Relaxed structures from a DFT study of interstitial H near the interface of SiO2 on Si0.75Ge0.25(110) strained to Si

They can include metastable forms and reference structures, such as a clean host or a free molecule. Learned potentials proposed many of the starting structures, and made any amorphous part.

A periodic cell (Ge24H7O73Si128, net moment 1 μB), relaxed in r2SCAN:
232
Lattice="10.8886 0 0 0 11.5491 0 -0.1192 0.8476 31.2664" pbc="T T T"
H 9.505 7.539 0.096
Si 8.428 6.568 0.434
Si 1.514 0.345 0.6
Si 7.939 2.243 0.594
Si 1.507 4.111 0.554
Si 2.872 6.041 0.702
Si 1.498 7.909 0.657
Si 2.741 9.899 0.709
Si 2.925 2.235 0.754
Si 6.701 8.104 0.804
Si 8.059 10.017 0.819
Si 6.624 0.293 0.87
Si 6.756 4.221 0.914
Si 9.5 2.2 2.437
Si 0.019 0.306 2.492
Si 0.024 4.116 2.466
Si 9.481 5.999 2.512
Ge 0.016 7.937 2.573
Si 9.547 9.925 2.617
Si 4.036 6.056 2.728
Si 4.018 9.92 2.688
Si 5.364 0.278 2.809
Si 4.05 2.2 2.784
Ge 5.417 4.146 2.832
Ge 5.414 7.993 2.77
Si 1.25 0.281 4.534
Si 8.173 2.199 4.461
Si 1.288 4.171 4.5
Si 8.195 6.037 4.521
Si 6.799 0.298 4.637
Ge 2.619 2.214 4.647
Si 2.669 6.061 4.613
Si 1.312 7.965 4.608
Ge 2.666 9.916 4.631
Ge 8.196 9.91 4.601
Si 6.859 4.124 4.686
Si 6.831 7.953 4.662
Si 10.862 0.25 6.505
Ge 9.477 2.175 6.478
Ge -0.014 4.158 6.504
Si 4.086 6.049 6.51
Si 9.505 6.095 6.478
Si -0.016 7.989 6.55
Si 5.466 0.265 6.573
Ge 4.078 2.21 6.597
Si 5.469 4.145 6.573
Si 5.44 7.979 6.564
Si 4.09 9.907 6.566
Si 9.519 9.896 6.581
Ge 8.13 6.069 8.433
Ge 1.348 0.271 8.473
Si 6.798 0.272 8.5
Si 2.704 2.224 8.537
Si 8.134 2.195 8.468
Si 1.341 4.113 8.487
Si 6.782 4.107 8.503
Ge 2.723 6.057 8.479
Si 1.343 8.002 8.481
Si 6.754 8.012 8.522
Si 2.744 9.88 8.503
Si 8.152 9.904 8.5
Si 9.495 2.192 10.396
Si -0.006 4.092 10.416
Si 4.082 6.09 10.435
Ge 9.548 6.067 10.408
Si 0.023 8.024 10.437
Si 9.518 9.904 10.419
Si -0.03 11.823 10.44
Si 4.017 2.206 10.471
Ge 5.423 4.129 10.467
Si 5.435 7.992 10.479
Si 4.041 9.868 10.472
Ge 5.411 11.82 10.453
Si 8.138 2.196 12.326
Si 2.684 2.191 12.401
Si 1.324 4.106 12.359
Si 6.787 4.098 12.422
Ge 2.683 6.069 12.359
Ge 8.14 6.057 12.394
Si 1.313 8.024 12.413
Si 6.749 7.996 12.438
Si 2.713 9.904 12.421
Ge 8.167 9.903 12.392
Si 1.349 11.809 12.362
Si 6.781 11.839 12.409
Si 4.06 2.175 14.312
Ge 9.525 2.221 14.258
Si 5.43 4.076 14.341
Si 0.014 4.155 14.306
Ge 4.104 6.069 14.34
Si 9.534 6.066 14.318
Si 5.424 11.83 14.331
Si -0.024 7.984 14.362
Si 5.431 8.036 14.398
Si 4.037 9.923 14.393
Si 9.49 9.869 14.381
Ge 0.02 11.785 14.352
Si 1.459 4.101 16.167
Ge 8.086 6.055 16.21
Si 2.78 2.17 16.27
Ge 8.208 2.197 16.278
Si 6.744 4.094 16.279
Si 2.731 6.037 16.273
Si 8.084 9.912 16.269
Si 6.761 11.831 16.264
Si 1.354 11.851 16.342
Ge 1.31 7.976 16.372
Si 6.699 8.02 16.393
Si 2.714 9.926 16.38
Si 0.197 4.197 18.09
Si 9.523 5.941 18.07
Si 4.114 2.181 18.224
Si 9.67 2.329 18.191
Si 5.442 4.111 18.248
Si 4.035 5.994 18.213
Si 9.412 9.972 18.181
Si 5.458 11.801 18.222
Si 10.668 7.978 18.261
Si -0.032 11.813 18.27
Si 5.293 7.947 18.366
Si 4.009 9.975 18.38
H 3.189 2.168 19.398
O 8.623 2.753 19.395
O 8.6 5.507 19.373
O 1.055 4.339 19.51
O 6.439 11.741 19.546
O 6.383 4.111 19.611
O 3.101 6.003 19.57
O 8.525 10.106 19.572
O 0.863 11.586 19.635
O 6.102 7.682 19.8
O 3.131 10.263 19.758
Si 7.962 4.129 19.949
Si 1.918 5.35 20.447
Si 0.278 7.931 20.543
Si 7.427 10.866 20.476
Si 1.783 10.648 20.586
O 1.008 6.554 21.025
O 1.08 9.259 21.018
H 9.842 7.968 21.192
Si 6.104 8.198 21.328
O 6.644 9.724 21.316
O 8.273 4.125 21.509
O 8.093 11.895 21.529
O 2.526 4.541 21.694
O 4.622 8.227 21.998
O 1.997 11.466 21.951
O 6.981 7.215 22.294
O 3.126 2.118 22.564
O 4.979 4.001 22.6
Si 3.383 3.703 22.749
Si 7.718 0.84 23.023
O 6.618 2.016 23.023
Si 8.747 4.604 22.956
O 9.191 6.169 23.017
Si 2.118 0.996 23.145
O 10.002 3.733 23.448
Si 8.096 7.275 23.485
O 0.737 1.699 23.616
Si 6.108 3.421 23.623
Si 4.438 8.347 23.606
O 8.416 8.866 23.665
O 9.056 1.293 23.779
O 7.401 4.369 23.848
O 7.043 11.173 23.812
O 3.196 9.29 23.981
Si 10.246 2.302 24.171
O 4.108 6.871 24.21
O 5.813 8.937 24.245
O 2.953 4.037 24.286
Si 7.229 9.71 24.423
O 2.724 11.806 24.457
H 0.367 9.274 24.802
O 0.794 10.133 24.822
O 7.799 6.843 25.04
Si 2.396 10.3 24.965
O 5.367 3.28 25.067
Si 3.917 3.802 25.579
Si 3.588 6.7 25.74
O 10.177 2.547 25.779
O 1.977 6.928 25.825
O 7.587 9.896 25.988
O 10.258 7.157 26.111
O 9.064 4.871 26.312
O 4.006 5.246 26.316
Si 8.785 6.464 26.273
O 2.873 10.068 26.5
H 6.684 12.231 26.517
O 3.304 2.691 26.561
O 4.326 7.859 26.577
Si 9.479 3.437 26.938
Si 0.782 7.057 26.905
Si 6.776 10.863 27.023
O 5.312 10.253 27.233
Si 4.046 9.284 27.289
O 8.155 2.754 27.585
O 8.102 7.005 27.63
O 1.34 1.369 27.772
O 1 8.379 27.793
O 0.848 5.83 27.932
Si 2.63 2.314 27.966
O 10.467 3.627 28.21
O 7.496 10.84 28.47
O 9.866 12.033 28.54
O 2.164 3.682 28.709
O 7.1 4.879 28.676
Si 0.777 4.507 28.833
O 3.792 8.892 28.846
O 9.716 9.432 28.806
O 3.649 1.482 28.916
Si 7.39 3.319 28.899
Si 7.299 6.448 28.915
Si 0.539 12.157 28.946
O 5.929 2.66 29.009
O 5.865 7.183 29.034
Si 0.421 9.214 29.031
O 1.144 10.661 29.095
Si 8.949 10.825 29.124
Si 4.726 8.007 29.838
Si 4.772 2.043 29.934
O 8.266 3.045 30.252
O 8.195 6.614 30.253
O 0.661 1.355 30.383
O 0.538 4.883 30.39
O 0.673 8.492 30.448
O 3.776 6.985 30.663
O 8.855 11.005 30.721
O 5.491 9.022 30.836
H 3.554 10.735 30.827
O 5.455 0.909 30.86
O 4.043 3.125 30.902
H 5.748 5.308 31.015

A periodic cell (Ge24H7O73Si128, net moment 1 μB), relaxed in r2SCAN:
232
Lattice="10.8886 0 0 0 11.5491 0 -0.1192 0.8476 31.2664" pbc="T T T"
H 0.079 9.282 0.231
Si 1.475 4.165 0.537
Si 1.168 8.281 0.535
Si 1.531 0.346 0.615
Si 7.933 2.187 0.647
Si 7.962 6.102 0.626
Si 2.814 6.127 0.684
Si 2.892 2.273 0.77
Si 6.678 4.163 0.841
Si 6.719 8.065 0.841
Si 2.821 9.933 0.754
Si 8.06 9.975 0.837
Si 6.617 0.255 0.889
Si 0.02 0.301 2.496
Si 9.504 2.205 2.458
Si 0.01 4.134 2.462
Si 9.477 6.028 2.477
Ge 0.013 7.925 2.635
Si 9.55 9.922 2.637
Si 4.003 6.112 2.712
Si 4.028 9.936 2.741
Si 5.343 0.303 2.816
Si 4.023 2.225 2.794
Ge 5.379 4.167 2.802
Ge 5.417 8.02 2.804
Si 1.237 0.284 4.542
Si 8.162 2.22 4.465
Si 1.28 4.181 4.496
Si 8.196 6.058 4.509
Si 6.788 0.323 4.637
Si 2.675 6.059 4.624
Si 1.306 7.944 4.649
Ge 8.184 9.931 4.608
Ge 2.602 2.22 4.657
Si 6.841 4.153 4.656
Si 6.833 7.966 4.684
Ge 2.641 9.914 4.651
Si 10.846 0.263 6.508
Ge 9.464 2.192 6.483
Ge -0.021 4.17 6.504
Si 4.088 6.053 6.518
Si 9.493 6.102 6.478
Si 5.453 0.275 6.573
Ge 4.069 2.223 6.599
Si 5.47 4.153 6.564
Si 5.433 7.987 6.576
Si 10.855 7.996 6.572
Si 4.078 9.913 6.574
Si 9.507 9.909 6.587
Ge 8.119 6.074 8.433
Ge 1.339 0.281 8.472
Si 6.787 0.279 8.5
Si 2.696 2.233 8.539
Si 8.124 2.201 8.473
Si 1.333 4.121 8.488
Si 6.774 4.112 8.501
Ge 2.715 6.064 8.48
Si 1.333 8.009 8.493
Si 6.746 8.019 8.53
Si 2.733 9.888 8.509
Si 8.142 9.912 8.505
Si 9.487 2.197 10.397
Si -0.016 4.097 10.415
Si 4.073 6.095 10.435
Ge 9.539 6.072 10.408
Si 0.013 8.028 10.444
Si 9.51 9.91 10.42
Si -0.037 11.829 10.441
Si 4.007 2.212 10.473
Ge 5.412 4.134 10.464
Si 5.425 7.997 10.482
Si 4.031 9.874 10.476
Ge 5.401 11.826 10.454
Si 8.129 2.2 12.323
Si 2.675 2.196 12.402
Si 1.315 4.109 12.358
Si 6.778 4.101 12.418
Ge 2.673 6.072 12.357
Ge 8.131 6.06 12.393
Si 1.304 8.027 12.417
Si 6.741 8 12.437
Si 2.703 9.908 12.424
Ge 8.158 9.907 12.39
Si 1.341 11.813 12.362
Si 6.772 11.842 12.408
Si 4.052 2.177 14.311
Ge 9.516 2.223 14.254
Si 5.422 4.078 14.337
Si 0.004 4.157 14.303
Ge 4.096 6.071 14.333
Si 9.525 6.068 14.317
Ge 0.012 11.788 14.349
Si 5.415 11.832 14.33
Si -0.033 7.985 14.362
Si 5.422 8.038 14.394
Si 4.029 9.925 14.393
Si 9.483 9.872 14.376
Si 1.451 4.101 16.162
Ge 8.075 6.056 16.209
Si 2.774 2.171 16.27
Ge 8.198 2.199 16.271
Si 6.734 4.095 16.276
Si 2.722 6.036 16.264
Si 8.075 9.913 16.259
Si 6.752 11.832 16.261
Si 1.348 11.852 16.337
Ge 1.303 7.975 16.368
Si 6.691 8.023 16.384
Si 2.706 9.927 16.379
Si 0.188 4.195 18.084
Si 9.514 5.939 18.068
Si 4.107 2.181 18.224
Si 9.662 2.326 18.18
Si 5.433 4.113 18.247
Si 4.025 5.997 18.202
Si 9.408 9.967 18.165
Si 5.45 11.799 18.22
Si 10.662 7.974 18.254
Si -0.041 11.812 18.262
Si 5.285 7.949 18.353
Si 3.998 9.976 18.379
H 3.182 2.168 19.397
O 8.607 2.746 19.378
O 8.598 5.501 19.376
O 1.048 4.338 19.503
O 6.433 11.732 19.543
O 6.375 4.115 19.609
O 3.084 6.017 19.553
O 8.519 10.092 19.553
O 0.851 11.584 19.628
O 6.105 7.674 19.778
O 3.121 10.268 19.758
Si 7.956 4.122 19.943
Si 1.909 5.355 20.435
Si 0.267 7.93 20.536
Si 7.427 10.853 20.463
Si 1.769 10.649 20.583
O 0.996 6.553 21.019
O 1.069 9.258 21.012
H 9.83 7.968 21.182
Si 6.108 8.182 21.308
O 6.65 9.708 21.304
O 8.274 4.099 21.501
O 8.106 11.88 21.508
O 2.531 4.549 21.676
O 1.972 11.468 21.949
O 4.624 8.218 21.975
O 6.977 7.187 22.269
O 3.104 2.122 22.541
O 4.98 3.985 22.577
Si 3.381 3.703 22.728
Si 8.744 4.583 22.948
Si 7.725 0.828 23
O 6.626 2.003 22.993
O 9.191 6.146 22.999
Si 2.113 0.996 23.142
O 9.999 3.717 23.45
Si 8.097 7.255 23.456
Si 6.106 3.401 23.601
Si 4.452 8.336 23.584
O 8.428 8.847 23.599
O 0.74 1.691 23.652
O 9.06 1.274 23.765
O 7.396 4.353 23.838
O 7.044 11.159 23.783
O 3.213 9.279 23.97
Si 10.236 2.288 24.181
O 4.136 6.857 24.186
O 5.832 8.921 24.217
O 2.958 4.042 24.265
Si 7.252 9.691 24.371
O 2.756 11.805 24.435
H 0.388 9.291 24.831
O 0.825 10.145 24.821
O 5.36 3.242 25.04
O 7.801 6.847 25.019
Si 2.429 10.303 24.953
Si 3.92 3.787 25.554
Si 3.608 6.675 25.711
O 10.127 2.539 25.787
O 1.993 6.867 25.768
O 7.66 9.856 25.924
O 10.269 7.123 26.059
O 9.028 4.875 26.323
O 4.042 5.228 26.292
Si 8.782 6.473 26.258
O 3.279 2.69 26.532
O 2.923 10.078 26.482
H 6.82 12.195 26.546
O 4.325 7.834 26.565
Si 0.798 7.026 26.843
Si 9.455 3.445 26.949
Si 6.865 10.801 26.987
O 5.38 10.226 27.139
Si 4.1 9.281 27.252
O 8.139 2.79 27.641
O 8.124 7.056 27.616
O 1.024 8.38 27.675
O 1.379 1.336 27.788
O 0.859 5.831 27.909
Si 2.648 2.314 27.957
O 10.475 3.627 28.195
O 7.576 10.676 28.426
O 9.922 11.936 28.54
O 2.168 3.677 28.7
Si 0.783 4.509 28.814
O 3.877 8.926 28.821
O 3.725 1.527 28.88
O 7.382 4.969 28.907
O 9.809 9.351 28.936
Si 0.594 12.083 28.946
Si 7.458 3.37 28.995
Si 7.419 6.568 28.983
Si 0.528 9.134 28.999
O 5.933 2.86 29.083
O 5.905 7.153 29.094
O 1.231 10.595 29.065
Si 8.998 10.74 29.144
Si 4.769 8.04 29.846
Si 4.798 2.108 29.939
O 8.309 2.945 30.32
O 8.31 6.996 30.284
O 0.946 8.298 30.332
O 0.703 1.281 30.384
O 0.529 4.89 30.368
O 3.749 7.09 30.686
O 8.769 11.026 30.704
O 5.507 0.953 30.819
O 5.54 9.046 30.846
O 4.003 3.12 30.923
H 3.627 10.759 30.867
H 5.596 5.059 30.98

A periodic cell (Ge24H7O73Si128, charge +1), relaxed in r2SCAN:
232
Lattice="10.8886 0 0 0 11.5491 0 -0.1192 0.8476 31.2664" pbc="T T T"
Si 1.515 4.085 0.525
Si 1.492 0.331 0.595
Si 7.972 2.083 0.625
Si 8.155 5.778 0.629
Si 1.465 7.903 0.623
Si 2.852 6.033 0.667
Si 2.714 9.891 0.69
Si 6.619 0.189 0.849
Si 2.911 2.201 0.756
Si 6.671 4.009 0.818
Si 8.139 9.969 0.784
Si 6.527 8.307 0.875
H 7.112 6.847 1.148
Si 0.024 0.297 2.501
Si 9.505 2.186 2.463
Si 0.066 4.08 2.462
Si 9.582 5.998 2.502
Ge 0.047 7.959 2.558
Si 9.557 9.918 2.629
Si 4.01 6.047 2.698
Si 3.909 9.969 2.718
Si 5.338 0.26 2.783
Si 4.036 2.195 2.782
Ge 5.408 4.133 2.807
Ge 5.283 8.056 2.84
Si 8.163 2.188 4.467
Si 1.299 4.147 4.508
Si 8.192 6.04 4.479
Si 1.22 0.286 4.559
Si 6.779 0.292 4.616
Si 2.672 6.042 4.608
Si 1.301 7.94 4.617
Si 6.82 7.956 4.646
Ge 8.181 9.91 4.597
Ge 2.626 2.193 4.66
Si 6.858 4.123 4.656
Ge 2.609 9.921 4.674
Si 10.837 0.256 6.522
Ge 9.454 2.177 6.491
Ge 10.861 4.153 6.497
Si 4.083 6.042 6.508
Si 9.488 6.092 6.461
Si 5.46 0.255 6.566
Ge 4.082 2.204 6.603
Si 5.47 4.144 6.557
Si 5.435 7.97 6.561
Si 10.857 7.979 6.55
Si 4.081 9.899 6.571
Si 9.509 9.892 6.579
Ge 8.119 6.062 8.425
Ge 1.341 0.268 8.476
Si 6.789 0.265 8.496
Si 2.697 2.222 8.536
Si 8.116 2.193 8.478
Si 1.33 4.11 8.482
Si 6.769 4.105 8.499
Ge 2.715 6.051 8.476
Si 1.334 7.996 8.478
Si 6.747 8.007 8.52
Si 2.734 9.874 8.507
Si 8.144 9.898 8.499
Si 9.487 2.189 10.398
Si -0.015 4.088 10.413
Si 4.072 6.087 10.435
Ge 9.541 6.063 10.401
Si 0.015 8.019 10.435
Si 9.512 9.9 10.416
Si -0.038 11.82 10.443
Ge 5.401 11.816 10.449
Si 4.008 2.204 10.47
Ge 5.41 4.127 10.464
Si 5.425 7.988 10.476
Si 4.032 9.865 10.475
Si 8.132 2.194 12.328
Si 2.676 2.189 12.4
Si 1.317 4.103 12.356
Si 6.78 4.095 12.417
Ge 2.674 6.066 12.359
Ge 8.131 6.055 12.387
Si 1.306 8.021 12.412
Si 6.742 7.994 12.434
Si 2.704 9.902 12.423
Ge 8.16 9.9 12.388
Si 1.341 11.807 12.365
Si 6.774 11.836 12.405
Si 4.055 2.174 14.309
Ge 9.517 2.219 14.262
Si 5.424 4.074 14.337
Si 0.006 4.154 14.301
Ge 4.099 6.068 14.337
Si 9.528 6.065 14.311
Si 5.417 11.828 14.327
Si -0.031 7.983 14.359
Si 5.425 8.036 14.395
Si 4.03 9.922 14.393
Si 9.484 9.868 14.377
Ge 0.013 11.784 14.355
Si 1.455 4.101 16.159
Ge 8.078 6.056 16.202
Si 2.776 2.17 16.268
Ge 8.198 2.196 16.281
Si 6.738 4.094 16.275
Si 2.727 6.037 16.27
Si 8.078 9.912 16.263
Si 6.754 11.83 16.26
Si 1.351 11.851 16.343
Ge 1.306 7.975 16.368
Si 6.693 8.021 16.389
Si 2.71 9.925 16.381
Si 0.187 4.199 18.078
Si 9.518 5.946 18.06
Si 4.109 2.182 18.222
Si 9.665 2.33 18.192
Si 5.437 4.112 18.247
Si 4.032 5.995 18.211
Si 9.411 9.972 18.174
Si 5.45 11.8 18.219
Si 10.667 7.979 18.258
Si -0.036 11.815 18.273
Si 5.292 7.947 18.369
Si 4.003 9.974 18.385
H 3.181 2.169 19.394
O 8.626 2.76 19.402
O 8.593 5.514 19.361
O 1.045 4.344 19.495
O 6.437 11.74 19.539
O 6.381 4.112 19.608
O 3.094 6.007 19.564
O 8.521 10.101 19.562
O 0.855 11.586 19.639
O 6.11 7.681 19.799
O 3.124 10.267 19.762
Si 7.961 4.138 19.946
Si 1.91 5.348 20.436
Si 0.277 7.931 20.541
Si 7.428 10.866 20.466
Si 1.776 10.65 20.591
O 1.005 6.552 21.024
O 1.075 9.26 21.024
H 9.839 7.966 21.187
Si 6.111 8.201 21.325
O 6.651 9.726 21.315
O 8.271 4.152 21.507
O 8.1 11.898 21.513
O 2.516 4.521 21.672
O 4.624 8.233 21.987
O 1.988 11.47 21.958
O 6.98 7.226 22.309
O 3.134 2.114 22.594
O 4.975 4.01 22.581
Si 3.38 3.706 22.736
Si 7.72 0.853 23
O 6.631 2.038 22.996
Si 8.742 4.622 22.956
O 9.193 6.185 23.037
Si 2.114 0.994 23.157
O 9.993 3.744 23.452
Si 8.096 7.292 23.498
O 0.738 1.71 23.629
Si 6.107 3.434 23.602
Si 4.44 8.354 23.591
O 8.411 8.886 23.674
O 9.057 1.295 23.766
O 7.393 4.39 23.847
O 7.031 11.196 23.795
O 3.184 9.278 23.97
Si 10.238 2.308 24.163
O 4.132 6.875 24.203
O 5.804 8.96 24.241
O 2.953 4.075 24.267
Si 7.218 9.737 24.41
O 2.702 11.79 24.473
H 0.384 9.231 24.663
O 0.781 10.083 24.85
O 5.36 3.278 25.045
Si 2.382 10.277 24.962
O 7.819 6.871 25.065
Si 3.916 3.816 25.551
Si 3.624 6.706 25.734
O 10.15 2.548 25.776
O 2.019 6.962 25.841
O 7.563 9.938 25.981
O 10.297 7.169 26.123
O 9.079 4.896 26.337
O 4.027 5.248 26.311
Si 8.82 6.49 26.28
H 6.626 0.725 26.492
O 3.275 2.709 26.523
O 2.865 10.032 26.499
O 4.383 7.855 26.573
Si 9.482 3.449 26.936
Si 0.819 7.046 26.914
Si 6.746 10.909 27.001
Si 4.06 9.274 27.276
O 5.298 10.278 27.254
O 8.143 2.81 27.611
O 8.158 7.04 27.656
O 1.395 1.322 27.787
Si 2.666 2.301 27.943
O 0.889 5.774 27.889
O 1.029 8.316 27.882
O 10.486 3.591 28.205
O 7.481 10.915 28.447
O 9.879 12.048 28.524
O 2.185 3.639 28.734
O 9.69 9.442 28.683
O 3.759 1.504 28.841
Si 0.799 4.472 28.814
O 3.824 8.851 28.836
Si 0.549 12.142 28.945
Si 7.496 3.341 28.992
O 7.473 4.95 29.008
Si 7.427 6.549 28.992
Si 0.365 9.197 29.037
O 5.962 2.862 29.09
O 5.905 7.098 29.057
O 1.118 10.631 29.13
Si 8.947 10.831 29.057
Si 4.753 7.955 29.808
Si 4.826 2.07 29.908
O 8.346 2.848 30.301
O 8.257 7.06 30.331
O 0.651 1.351 30.379
O 0.536 4.874 30.367
O 0.467 8.524 30.507
O 3.812 6.967 30.672
O 8.893 10.909 30.675
O 5.537 0.892 30.765
O 5.557 8.982 30.786
O 4.039 3.05 30.93
H 5.629 5.034 30.942
H 3.586 10.744 30.855

A periodic cell (Ge24H7O73Si128, charge +1), relaxed in r2SCAN:
232
Lattice="10.8886 0 0 0 11.5491 0 -0.1192 0.8476 31.2664" pbc="T T T"
Si 1.739 7.896 0.324
Si 1.489 4.085 0.527
Si 1.486 0.341 0.598
Si 7.95 2.161 0.623
Si 2.951 5.944 0.618
Si 7.957 6.087 0.608
Si 2.798 9.955 0.65
Si 6.626 0.232 0.835
Si 2.902 2.212 0.773
Si 6.696 4.129 0.822
Si 6.692 8.034 0.812
Si 8.051 9.94 0.76
H 0.823 7.832 1.608
Si 0.017 0.319 2.503
Si 9.495 2.209 2.451
Si 0.028 4.125 2.46
Si 9.429 5.971 2.481
Si 9.462 10.007 2.621
Si 4.033 6.052 2.7
Si 3.992 9.901 2.685
Si 5.347 0.251 2.773
Si 4.043 2.186 2.788
Ge 5.41 4.123 2.798
Ge 5.402 7.996 2.78
Ge 10.641 7.967 2.916
Si 1.231 0.28 4.549
Si 8.161 2.195 4.468
Si 1.276 4.157 4.5
Si 8.167 6.033 4.534
Si 6.761 0.307 4.625
Ge 2.615 2.203 4.65
Si 2.667 6.034 4.597
Ge 2.645 9.921 4.631
Ge 8.15 9.916 4.638
Si 6.834 4.114 4.67
Si 1.325 7.949 4.714
Si 6.805 7.947 4.676
Si 10.847 0.252 6.519
Ge 9.456 2.172 6.488
Ge 10.862 4.149 6.506
Si 4.072 6.044 6.51
Si 9.486 6.083 6.49
Si 5.445 0.265 6.574
Ge 4.059 2.21 6.607
Si 5.456 4.141 6.571
Si 5.421 7.974 6.579
Si 10.843 7.98 6.616
Si 4.074 9.904 6.569
Si 9.505 9.9 6.598
Ge 8.112 6.061 8.445
Ge 1.335 0.27 8.485
Si 6.78 0.27 8.502
Si 2.689 2.222 8.548
Si 8.116 2.192 8.478
Si 1.325 4.109 8.492
Si 6.763 4.102 8.507
Ge 2.71 6.05 8.483
Si 1.336 7.998 8.52
Si 6.741 8.008 8.532
Si 2.73 9.88 8.51
Si 8.135 9.902 8.512
Si 9.481 2.19 10.402
Si -0.021 4.088 10.421
Si 4.072 6.086 10.439
Ge 9.535 6.063 10.418
Si 9.505 9.902 10.427
Si 4.005 2.204 10.48
Ge 5.41 4.125 10.474
Si 0.006 8.021 10.462
Si 5.422 7.989 10.486
Si 4.03 9.866 10.478
Ge 5.399 11.818 10.458
Si 10.845 11.822 10.451
Si 8.129 2.194 12.333
Si 2.672 2.189 12.409
Si 1.314 4.104 12.361
Si 6.778 4.095 12.427
Ge 2.672 6.065 12.363
Ge 8.127 6.055 12.401
Si 1.305 8.021 12.428
Si 6.738 7.995 12.443
Si 2.702 9.903 12.427
Ge 8.155 9.901 12.398
Si 1.338 11.808 12.371
Si 6.771 11.837 12.413
Si 4.052 2.174 14.317
Ge 9.516 2.219 14.264
Si 5.421 4.074 14.347
Si 0.004 4.153 14.307
Ge 4.098 6.067 14.339
Si 9.527 6.065 14.32
Si 5.414 11.828 14.333
Si -0.031 7.982 14.372
Si 5.42 8.036 14.401
Si 4.028 9.923 14.397
Si 9.484 9.868 14.382
Ge 0.012 11.784 14.361
Si 1.454 4.1 16.163
Ge 8.074 6.057 16.207
Si 2.774 2.169 16.276
Ge 8.197 2.196 16.282
Si 6.736 4.094 16.285
Si 2.726 6.035 16.271
Si 8.077 9.912 16.265
Si 6.752 11.83 16.264
Ge 1.309 7.974 16.376
Si 6.691 8.022 16.392
Si 2.708 9.927 16.385
Si 1.349 11.851 16.35
Si 0.185 4.196 18.08
Si 9.517 5.945 18.061
Si 4.109 2.183 18.231
Si 9.663 2.327 18.191
Si 4.031 5.997 18.212
Si 9.412 9.965 18.172
Si 5.452 11.802 18.224
Si 5.437 4.114 18.26
Si 10.67 7.975 18.262
Si -0.04 11.812 18.279
Si 5.288 7.95 18.368
Si 4.002 9.977 18.389
H 3.181 2.167 19.402
O 8.616 2.758 19.392
O 8.589 5.515 19.36
O 1.044 4.342 19.496
O 6.446 11.743 19.538
O 6.38 4.116 19.621
O 3.083 6.018 19.558
O 8.515 10.081 19.554
O 0.85 11.582 19.647
O 6.103 7.684 19.798
O 3.121 10.268 19.764
Si 7.963 4.138 19.947
Si 1.908 5.349 20.434
Si 0.275 7.927 20.547
Si 7.433 10.86 20.461
Si 1.774 10.647 20.597
O 1 6.547 21.029
O 1.076 9.255 21.029
H 9.837 7.967 21.191
Si 6.104 8.207 21.323
O 6.647 9.731 21.313
O 8.303 4.144 21.501
O 8.125 11.882 21.502
O 2.527 4.519 21.661
O 4.62 8.247 21.988
O 1.986 11.464 21.965
O 6.973 7.23 22.303
O 3.143 2.109 22.577
O 4.99 4 22.558
Si 3.395 3.7 22.719
Si 7.742 0.848 22.985
O 6.651 2.03 22.957
Si 8.758 4.62 22.953
O 9.19 6.189 23.03
Si 2.13 0.993 23.159
O 10.013 3.751 23.458
Si 8.088 7.291 23.492
O 0.76 1.714 23.643
Si 6.123 3.419 23.575
Si 4.442 8.357 23.594
O 9.079 1.298 23.743
O 8.406 8.883 23.681
O 7.403 4.378 23.83
O 7.053 11.201 23.794
O 3.174 9.263 23.982
Si 10.253 2.31 24.163
O 4.157 6.869 24.191
O 5.797 8.98 24.245
O 2.975 4.07 24.251
Si 7.22 9.743 24.418
O 2.737 11.792 24.468
H 0.396 9.279 24.637
O 0.803 10.109 24.892
O 5.378 3.244 25.015
O 7.792 6.857 25.049
Si 2.409 10.287 24.976
Si 3.944 3.798 25.529
Si 3.639 6.675 25.715
O 10.148 2.534 25.777
O 2.027 6.883 25.801
O 10.302 7.118 26.021
O 7.557 9.947 25.99
Si 8.819 6.469 26.241
O 9.051 4.872 26.301
O 4.072 5.227 26.29
O 3.295 2.697 26.501
O 2.918 10.054 26.507
H 6.532 12.241 26.504
O 4.362 7.832 26.571
Si 0.808 7.042 26.84
Si 9.469 3.442 26.927
Si 6.731 10.891 27.029
Si 4.059 9.236 27.305
O 5.33 10.192 27.353
O 8.143 2.794 27.615
O 8.227 7.049 27.628
O 1.002 8.392 27.7
O 1.377 1.379 27.766
Si 2.661 2.341 27.922
O 0.845 5.858 27.926
O 10.483 3.628 28.183
O 7.495 10.954 28.456
O 9.879 12.079 28.543
O 2.185 3.704 28.671
O 9.697 9.475 28.677
O 3.731 1.542 28.846
Si 0.789 4.515 28.795
O 7.445 4.966 28.928
O 3.786 8.777 28.855
Si 0.388 9.236 28.904
Si 0.557 12.175 28.922
Si 7.477 3.365 28.975
Si 7.495 6.564 28.97
O 5.99 7.171 29.035
O 1.141 10.663 29.047
O 5.939 2.893 29.072
Si 8.952 10.86 29.08
Si 4.792 7.928 29.812
Si 4.804 2.117 29.903
O 8.32 2.9 30.299
O 8.358 7.004 30.29
O 0.614 8.497 30.34
O 0.678 1.352 30.37
O 0.538 4.866 30.362
O 3.9 6.829 30.619
O 8.895 10.912 30.697
O 5.517 0.951 30.77
H 3.642 10.874 30.797
O 3.999 3.093 30.917
O 5.466 8.971 30.853
H 5.615 5.008 30.965
